Relaxed structures from a DFT study of the ligand transfer F* + TiCl4 → Cl* + TiFCl3, which hands Cl to a top Ga atom (originally bonded to 5 F) on GaF3(01-12) at its fivefold site

They can include metastable forms and reference structures, such as a clean host or a free molecule. Learned potentials proposed many of the starting structures, and made any amorphous part.

A slab (Cl4F144Ga48Ti), relaxed in r2SCAN+rVV10 with the first 56 atoms held:
197
Lattice="14.2072 0 0 0.9766 14.1736 0 0 0 27.5" pbc="T T F"
F 6.819 0.623 6
F 13.922 0.623 6
F 3.511 4.167 6.001
F 10.614 4.166 6
F 7.306 7.71 6
F 14.411 7.71 6
F 3.999 11.253 6
F 11.103 11.253 6
F 2.131 0.551 7.268
F 9.235 0.551 7.268
F 4.355 1.89 7.332
F 11.459 1.89 7.331
F 5.927 4.095 7.269
F 13.031 4.095 7.268
F 1.047 5.433 7.332
F 8.151 5.433 7.331
F 2.62 7.638 7.269
F 9.723 7.638 7.268
F 4.843 8.977 7.332
F 11.947 8.977 7.331
F 6.415 11.182 7.269
F 13.519 11.181 7.269
F 1.536 12.52 7.332
F 8.639 12.52 7.331
Ga 0.254 0.226 7.605
Ga 7.357 0.226 7.605
Ga 4.05 3.77 7.606
Ga 11.153 3.77 7.605
Ga 0.742 7.313 7.606
Ga 7.846 7.313 7.605
Ga 4.538 10.857 7.605
Ga 11.642 10.857 7.605
Ga 3.792 0.278 8.02
Ga 10.896 0.278 8.02
Ga 0.484 3.821 8.02
Ga 7.588 3.821 8.02
Ga 4.28 7.365 8.02
Ga 11.384 7.365 8.02
Ga 0.973 10.908 8.02
Ga 8.076 10.908 8.02
F 7.137 2.047 8.249
F 14.241 2.047 8.249
F 2.252 3.317 8.225
F 9.355 3.317 8.225
F 3.829 5.591 8.25
F 10.933 5.591 8.249
F 6.048 6.86 8.226
F 13.151 6.86 8.225
F 7.626 9.134 8.249
F 14.729 9.134 8.25
F 2.74 10.403 8.225
F 9.844 10.403 8.225
F 4.318 12.678 8.249
F 11.421 12.678 8.249
F 6.536 13.947 8.225
F 13.639 13.947 8.225
F 4.589 3.439 9.456
F 11.647 3.476 9.505
F 1.232 7.019 9.511
F 8.366 6.992 9.461
F 5.057 10.535 9.467
F 12.163 10.536 9.463
F 1.757 14.057 9.454
F 8.855 14.08 9.466
F 3.42 0.88 9.709
F 10.523 0.875 9.711
F 7.24 4.424 9.716
F 14.294 4.454 9.682
F 3.904 7.963 9.711
F 11.018 7.974 9.704
F 7.695 11.514 9.707
F 14.806 11.489 9.717
F 1.026 2.221 10.802
F 2.478 4.422 10.807
F 6.248 7.975 10.842
F 10.043 11.528 10.848
F 5.771 0.888 10.861
F 12.876 0.878 10.851
F 8.125 2.247 10.879
F 9.587 4.445 10.942
F 4.827 5.781 10.867
F 11.915 5.781 10.918
F 13.375 7.979 10.921
F 8.597 9.337 10.87
F 2.943 11.508 10.861
F 5.291 12.873 10.877
F 12.404 12.876 10.867
F 1.492 9.31 10.956
Ga 0.47 0.458 11.198
Ga 7.579 0.472 11.219
Ga 4.278 4.01 11.201
Ga 8.049 7.559 11.21
Ga 4.746 11.094 11.22
Ga 11.848 11.105 11.211
Ga 11.388 4.007 11.309
Ga 0.957 7.535 11.322
Ga 0.729 3.997 11.392
Ga 4.029 0.473 11.476
Ga 11.133 0.47 11.482
Ga 7.834 4.022 11.491
Ga 4.514 7.555 11.479
Ga 11.608 7.569 11.461
Ga 1.198 11.095 11.489
Ga 8.304 11.11 11.475
F 9.322 0.048 11.832
F 2.218 0.058 11.825
F 3.74 2.304 11.833
F 13.161 3.546 11.806
F 6.02 3.593 11.824
F 7.517 5.851 11.84
F 2.727 7.099 11.832
F 9.796 7.142 11.805
F 4.222 9.384 11.844
F 11.301 9.403 11.82
F 6.495 10.69 11.828
F 13.59 10.694 11.838
F 0.914 12.931 11.834
F 8.011 12.938 11.837
F 10.836 2.282 11.858
F 0.438 5.791 11.856
F 0.108 1.106 12.967
F 7.207 1.109 12.989
F 3.895 4.643 12.973
F 7.642 8.205 12.965
F 4.381 11.735 12.991
F 11.467 11.765 12.971
F 1.34 3.562 13.11
F 11.142 4.553 13.119
F 0.667 8.053 13.147
F 4.565 0.134 13.236
F 11.677 0.136 13.242
F 8.371 3.68 13.243
F 5.039 7.212 13.241
F 12.167 7.264 13.195
F 1.747 10.773 13.236
F 8.832 10.775 13.235
F 10.015 8.207 14.285
F 2.479 1.022 14.446
F 6.299 4.589 14.406
F 12.454 9.576 14.42
F 13.857 11.716 14.43
F 2.056 13.055 14.446
F 9.586 1.035 14.47
F 4.885 2.438 14.474
F 11.996 2.437 14.518
F 13.469 4.589 14.459
F 1.538 5.9 14.46
F 8.649 6.016 14.484
F 2.959 8.081 14.522
F 5.326 9.523 14.483
F 6.746 11.65 14.472
F 9.13 13.084 14.475
Ga 0.68 0.662 14.645
Ga 4.517 4.239 14.646
Ga 8.247 7.809 14.646
Ga 7.782 0.711 14.68
Ga 4.942 11.319 14.682
Ga 12.059 11.368 14.654
Ga 1.045 4.131 14.872
Ga 11.656 4.239 14.93
Ga 1.175 7.711 14.952
Ga 11.783 7.845 14.985
Ga 4.286 0.671 15.09
Ga 11.394 0.702 15.099
Ga 8.095 4.238 15.091
Ga 4.756 7.758 15.105
Ga 1.439 11.305 15.081
Ga 8.559 11.317 15.094
F 2.85 3.748 15.312
F 11.278 6.036 15.285
F 6.134 0.247 15.378
F 13.262 0.248 15.383
F 0.536 2.372 15.38
F 7.609 2.381 15.434
F 9.907 3.78 15.39
F 4.322 5.883 15.448
F 6.614 7.337 15.356
F 13.587 7.261 15.387
F 0.9 9.507 15.388
F 8.105 9.465 15.445
F 3.3 10.866 15.382
F 10.419 10.904 15.352
F 4.791 13 15.438
F 11.902 13.026 15.44
F 0.82 4.608 16.648
F 11.338 8.455 16.562
F 11.047 1.221 16.727
F 3.905 1.252 16.688
F 7.668 4.79 16.688
F 4.472 8.309 16.735
F 1.111 11.91 16.683
F 8.216 11.879 16.706
Cl 12.309 4.189 17.273
Cl 1.544 7.254 17.278
Ti 14.055 5.69 17.939
Cl 12.733 7.178 18.752
Cl 0.663 4.78 19.698

A slab (Cl4F144Ga48Ti), relaxed in r2SCAN+rVV10 with the first 56 atoms held:
197
Lattice="14.2072 0 0 0.9766 14.1736 0 0 0 27.5" pbc="T T F"
F 6.819 0.623 6
F 13.922 0.623 6
F 3.511 4.167 6.001
F 10.614 4.166 6
F 7.306 7.71 6
F 14.411 7.71 6
F 3.999 11.253 6
F 11.103 11.253 6
F 2.131 0.551 7.268
F 9.235 0.551 7.268
F 4.355 1.89 7.332
F 11.459 1.89 7.331
F 5.927 4.095 7.269
F 13.031 4.095 7.268
F 1.047 5.433 7.332
F 8.151 5.433 7.331
F 2.62 7.638 7.269
F 9.723 7.638 7.268
F 4.843 8.977 7.332
F 11.947 8.977 7.331
F 6.415 11.182 7.269
F 13.519 11.181 7.269
F 1.536 12.52 7.332
F 8.639 12.52 7.331
Ga 0.254 0.226 7.605
Ga 7.357 0.226 7.605
Ga 4.05 3.77 7.606
Ga 11.153 3.77 7.605
Ga 0.742 7.313 7.606
Ga 7.846 7.313 7.605
Ga 4.538 10.857 7.605
Ga 11.642 10.857 7.605
Ga 3.792 0.278 8.02
Ga 10.896 0.278 8.02
Ga 0.484 3.821 8.02
Ga 7.588 3.821 8.02
Ga 4.28 7.365 8.02
Ga 11.384 7.365 8.02
Ga 0.973 10.908 8.02
Ga 8.076 10.908 8.02
F 7.137 2.047 8.249
F 14.241 2.047 8.249
F 2.252 3.317 8.225
F 9.355 3.317 8.225
F 3.829 5.591 8.25
F 10.933 5.591 8.249
F 6.048 6.86 8.226
F 13.151 6.86 8.225
F 7.626 9.134 8.249
F 14.729 9.134 8.25
F 2.74 10.403 8.225
F 9.844 10.403 8.225
F 4.318 12.678 8.249
F 11.421 12.678 8.249
F 6.536 13.947 8.225
F 13.639 13.947 8.225
F 4.589 3.439 9.456
F 11.647 3.476 9.504
F 1.233 7.019 9.511
F 8.367 6.992 9.461
F 5.057 10.535 9.467
F 12.163 10.537 9.463
F 1.757 14.057 9.455
F 8.855 14.08 9.466
F 3.42 0.881 9.709
F 10.523 0.875 9.711
F 7.24 4.424 9.716
F 14.294 4.454 9.682
F 3.904 7.964 9.71
F 11.018 7.975 9.704
F 7.695 11.514 9.707
F 14.806 11.489 9.717
F 1.026 2.221 10.802
F 2.478 4.422 10.808
F 6.248 7.975 10.842
F 10.043 11.528 10.849
F 5.771 0.888 10.86
F 12.876 0.878 10.851
F 8.125 2.247 10.879
F 9.588 4.445 10.942
F 4.827 5.782 10.867
F 11.915 5.781 10.918
F 13.375 7.978 10.92
F 8.597 9.337 10.87
F 2.943 11.508 10.861
F 5.291 12.873 10.876
F 12.405 12.876 10.867
F 1.492 9.309 10.956
Ga 0.47 0.458 11.198
Ga 7.579 0.472 11.219
Ga 4.279 4.011 11.201
Ga 8.049 7.559 11.21
Ga 4.746 11.094 11.219
Ga 11.848 11.105 11.211
Ga 11.389 4.007 11.31
Ga 0.957 7.535 11.321
Ga 0.73 3.996 11.392
Ga 4.029 0.474 11.475
Ga 11.133 0.47 11.482
Ga 7.834 4.022 11.491
Ga 4.514 7.556 11.479
Ga 11.608 7.569 11.461
Ga 1.198 11.095 11.489
Ga 8.304 11.11 11.475
F 9.322 0.048 11.831
F 2.218 0.059 11.825
F 3.74 2.304 11.833
F 13.162 3.546 11.806
F 6.02 3.594 11.824
F 7.517 5.851 11.84
F 2.727 7.1 11.831
F 9.796 7.143 11.805
F 4.222 9.384 11.843
F 11.302 9.403 11.82
F 6.495 10.69 11.827
F 13.591 10.694 11.838
F 0.915 12.931 11.834
F 8.011 12.938 11.837
F 10.836 2.282 11.858
F 0.438 5.791 11.856
F 0.108 1.106 12.968
F 7.207 1.109 12.989
F 3.896 4.644 12.973
F 7.642 8.205 12.965
F 4.381 11.736 12.99
F 11.467 11.765 12.971
F 1.341 3.561 13.11
F 11.143 4.553 13.118
F 0.666 8.053 13.146
F 4.565 0.135 13.235
F 11.678 0.135 13.242
F 8.37 3.68 13.243
F 5.039 7.213 13.241
F 12.167 7.266 13.195
F 1.748 10.772 13.237
F 8.832 10.774 13.235
F 10.014 8.207 14.286
F 2.478 1.022 14.448
F 6.3 4.59 14.411
F 12.454 9.577 14.424
F 13.857 11.717 14.43
F 2.054 13.056 14.448
F 9.586 1.034 14.465
F 4.885 2.439 14.47
F 12 2.437 14.515
F 13.47 4.589 14.458
F 1.538 5.899 14.458
F 8.648 6.016 14.484
F 2.958 8.081 14.518
F 5.326 9.525 14.48
F 6.747 11.652 14.468
F 9.13 13.083 14.476
Ga 0.679 0.663 14.646
Ga 4.518 4.24 14.646
Ga 8.246 7.809 14.646
Ga 7.783 0.71 14.679
Ga 4.942 11.321 14.681
Ga 12.059 11.369 14.655
Ga 1.046 4.13 14.872
Ga 11.658 4.239 14.93
Ga 1.175 7.71 14.95
Ga 11.783 7.844 14.986
Ga 4.287 0.673 15.089
Ga 11.394 0.704 15.099
Ga 8.097 4.237 15.091
Ga 4.756 7.76 15.104
Ga 1.438 11.304 15.08
Ga 8.558 11.317 15.094
F 2.851 3.748 15.312
F 11.277 6.036 15.282
F 6.135 0.246 15.376
F 13.262 0.249 15.386
F 0.536 2.372 15.382
F 7.609 2.38 15.433
F 9.909 3.778 15.386
F 4.322 5.884 15.449
F 6.614 7.338 15.358
F 13.586 7.26 15.388
F 0.899 9.506 15.385
F 8.104 9.465 15.445
F 3.3 10.867 15.38
F 10.418 10.905 15.353
F 4.791 13.003 15.436
F 11.905 13.027 15.442
F 0.821 4.609 16.647
F 11.335 8.452 16.563
F 11.041 1.231 16.723
F 3.91 1.258 16.686
F 7.681 4.786 16.692
F 4.468 8.316 16.731
F 1.11 11.903 16.684
F 8.211 11.877 16.705
Cl 12.309 4.192 17.272
Cl 1.545 7.255 17.277
Ti 14.056 5.693 17.938
Cl 12.735 7.181 18.752
Cl 0.668 4.784 19.696

A slab (Cl4F144Ga48Ti), relaxed in r2SCAN+rVV10 with the first 56 atoms held:
197
Lattice="14.2072 0 0 0.9766 14.1736 0 0 0 27.5" pbc="T T F"
F 6.819 0.623 6
F 13.922 0.623 6
F 3.511 4.167 6.001
F 10.614 4.166 6
F 7.306 7.71 6
F 14.411 7.71 6
F 3.999 11.253 6
F 11.103 11.253 6
F 2.131 0.551 7.268
F 9.235 0.551 7.268
F 4.355 1.89 7.332
F 11.459 1.89 7.331
F 5.927 4.095 7.269
F 13.031 4.095 7.268
F 1.047 5.433 7.332
F 8.151 5.433 7.331
F 2.62 7.638 7.269
F 9.723 7.638 7.268
F 4.843 8.977 7.332
F 11.947 8.977 7.331
F 6.415 11.182 7.269
F 13.519 11.181 7.269
F 1.536 12.52 7.332
F 8.639 12.52 7.331
Ga 0.254 0.226 7.605
Ga 7.357 0.226 7.605
Ga 4.05 3.77 7.606
Ga 11.153 3.77 7.605
Ga 0.742 7.313 7.606
Ga 7.846 7.313 7.605
Ga 4.538 10.857 7.605
Ga 11.642 10.857 7.605
Ga 3.792 0.278 8.02
Ga 10.896 0.278 8.02
Ga 0.484 3.821 8.02
Ga 7.588 3.821 8.02
Ga 4.28 7.365 8.02
Ga 11.384 7.365 8.02
Ga 0.973 10.908 8.02
Ga 8.076 10.908 8.02
F 7.137 2.047 8.249
F 14.241 2.047 8.249
F 2.252 3.317 8.225
F 9.355 3.317 8.225
F 3.829 5.591 8.25
F 10.933 5.591 8.249
F 6.048 6.86 8.226
F 13.151 6.86 8.225
F 7.626 9.134 8.249
F 14.729 9.134 8.25
F 2.74 10.403 8.225
F 9.844 10.403 8.225
F 4.318 12.678 8.249
F 11.421 12.678 8.249
F 6.536 13.947 8.225
F 13.639 13.947 8.225
F 4.577 3.441 9.462
F 11.675 3.442 9.462
F 1.23 7.022 9.512
F 8.374 6.99 9.462
F 5.062 10.538 9.466
F 12.161 10.537 9.469
F 1.75 14.069 9.462
F 8.854 14.079 9.467
F 3.418 0.878 9.711
F 10.521 0.877 9.711
F 7.216 4.422 9.71
F 14.298 4.435 9.695
F 3.917 7.965 9.71
F 11.034 7.97 9.713
F 7.704 11.511 9.71
F 14.806 11.495 9.715
F 1.007 2.231 10.834
F 2.466 4.419 10.835
F 5.767 0.888 10.863
F 12.869 0.886 10.86
F 8.117 2.243 10.875
F 9.567 4.428 10.859
F 4.832 5.776 10.868
F 11.917 5.784 10.87
F 6.266 7.974 10.852
F 13.38 7.979 10.949
F 1.502 9.316 10.939
F 8.609 9.333 10.87
F 2.949 11.516 10.853
F 10.051 11.522 10.862
F 5.296 12.877 10.878
F 12.398 12.875 10.878
Ga 0.465 0.461 11.211
Ga 7.571 0.467 11.22
Ga 4.27 4.011 11.212
Ga 11.372 4.01 11.212
Ga 8.066 7.555 11.213
Ga 4.749 11.096 11.219
Ga 11.854 11.096 11.223
Ga 0.973 7.542 11.325
Ga 0.717 4.003 11.43
Ga 4.024 0.474 11.481
Ga 11.127 0.472 11.481
Ga 7.823 4.017 11.478
Ga 4.528 7.554 11.477
Ga 11.623 7.56 11.485
Ga 1.205 11.098 11.484
Ga 8.309 11.104 11.48
F 2.213 0.061 11.831
F 9.319 0.057 11.834
F 3.733 2.304 11.837
F 10.836 2.302 11.838
F 6.015 3.591 11.829
F 13.12 3.582 11.817
F 7.533 5.844 11.838
F 2.743 7.088 11.818
F 9.811 7.134 11.817
F 4.226 9.383 11.835
F 11.313 9.391 11.843
F 6.501 10.687 11.826
F 13.599 10.689 11.836
F 0.906 12.934 11.831
F 8.015 12.934 11.84
F 0.425 5.802 11.854
F 0.098 1.111 12.983
F 7.202 1.104 12.991
F 3.887 4.641 12.987
F 11.011 4.643 12.985
F 7.708 8.193 12.981
F 4.39 11.746 12.984
F 11.478 11.74 12.99
F 0.711 8.072 13.132
F 11.665 0.136 13.242
F 4.558 0.153 13.244
F 1.281 3.582 13.166
F 8.367 3.671 13.231
F 5.086 7.199 13.223
F 12.126 7.201 13.237
F 1.766 10.801 13.227
F 8.841 10.767 13.239
F 6.28 4.575 14.424
F 1.546 5.893 14.406
F 5.362 9.537 14.41
F 13.854 11.696 14.432
F 9.575 1.021 14.472
F 2.47 1.053 14.457
F 11.959 2.438 14.469
F 4.845 2.457 14.507
F 13.39 4.534 14.468
F 8.678 5.975 14.471
F 3.019 8.1 14.45
F 10.074 8.117 14.452
F 12.436 9.533 14.487
F 6.758 11.668 14.47
F 2.048 13.083 14.458
F 9.127 13.074 14.484
Ga 0.676 0.694 14.668
Ga 7.77 0.695 14.682
Ga 11.56 4.228 14.675
Ga 4.481 4.259 14.674
Ga 8.28 7.777 14.669
Ga 4.955 11.321 14.674
Ga 12.064 11.331 14.675
Ga 1.243 7.707 14.944
Ga 0.997 4.183 14.952
Ga 4.27 0.678 15.106
Ga 11.378 0.673 15.099
Ga 8.073 4.222 15.085
Ga 4.795 7.784 15.073
Ga 11.871 7.76 15.088
Ga 1.451 11.313 15.079
Ga 8.558 11.302 15.101
F 6.644 7.299 15.339
F 13.67 7.259 15.323
F 6.123 0.255 15.386
F 13.247 0.269 15.381
F 0.527 2.396 15.432
F 7.609 2.373 15.429
F 2.816 3.805 15.377
F 9.92 3.764 15.371
F 11.411 5.884 15.442
F 0.938 9.515 15.356
F 8.106 9.451 15.43
F 3.316 10.867 15.372
F 10.417 10.884 15.372
F 4.788 13.005 15.426
F 11.902 13.006 15.445
F 4.332 5.919 15.453
F 0.596 4.791 16.634
F 3.891 1.245 16.709
F 11.055 1.26 16.705
F 7.698 4.777 16.69
F 11.51 8.286 16.709
F 4.605 8.41 16.687
F 1.113 11.923 16.675
F 8.21 11.863 16.711
Cl 1.82 7.35 17.171
Ti 1.097 5.453 18.494
Cl 2.388 3.715 18.689
Cl 13.251 5.034 19.077
Cl 1.748 6.604 20.227
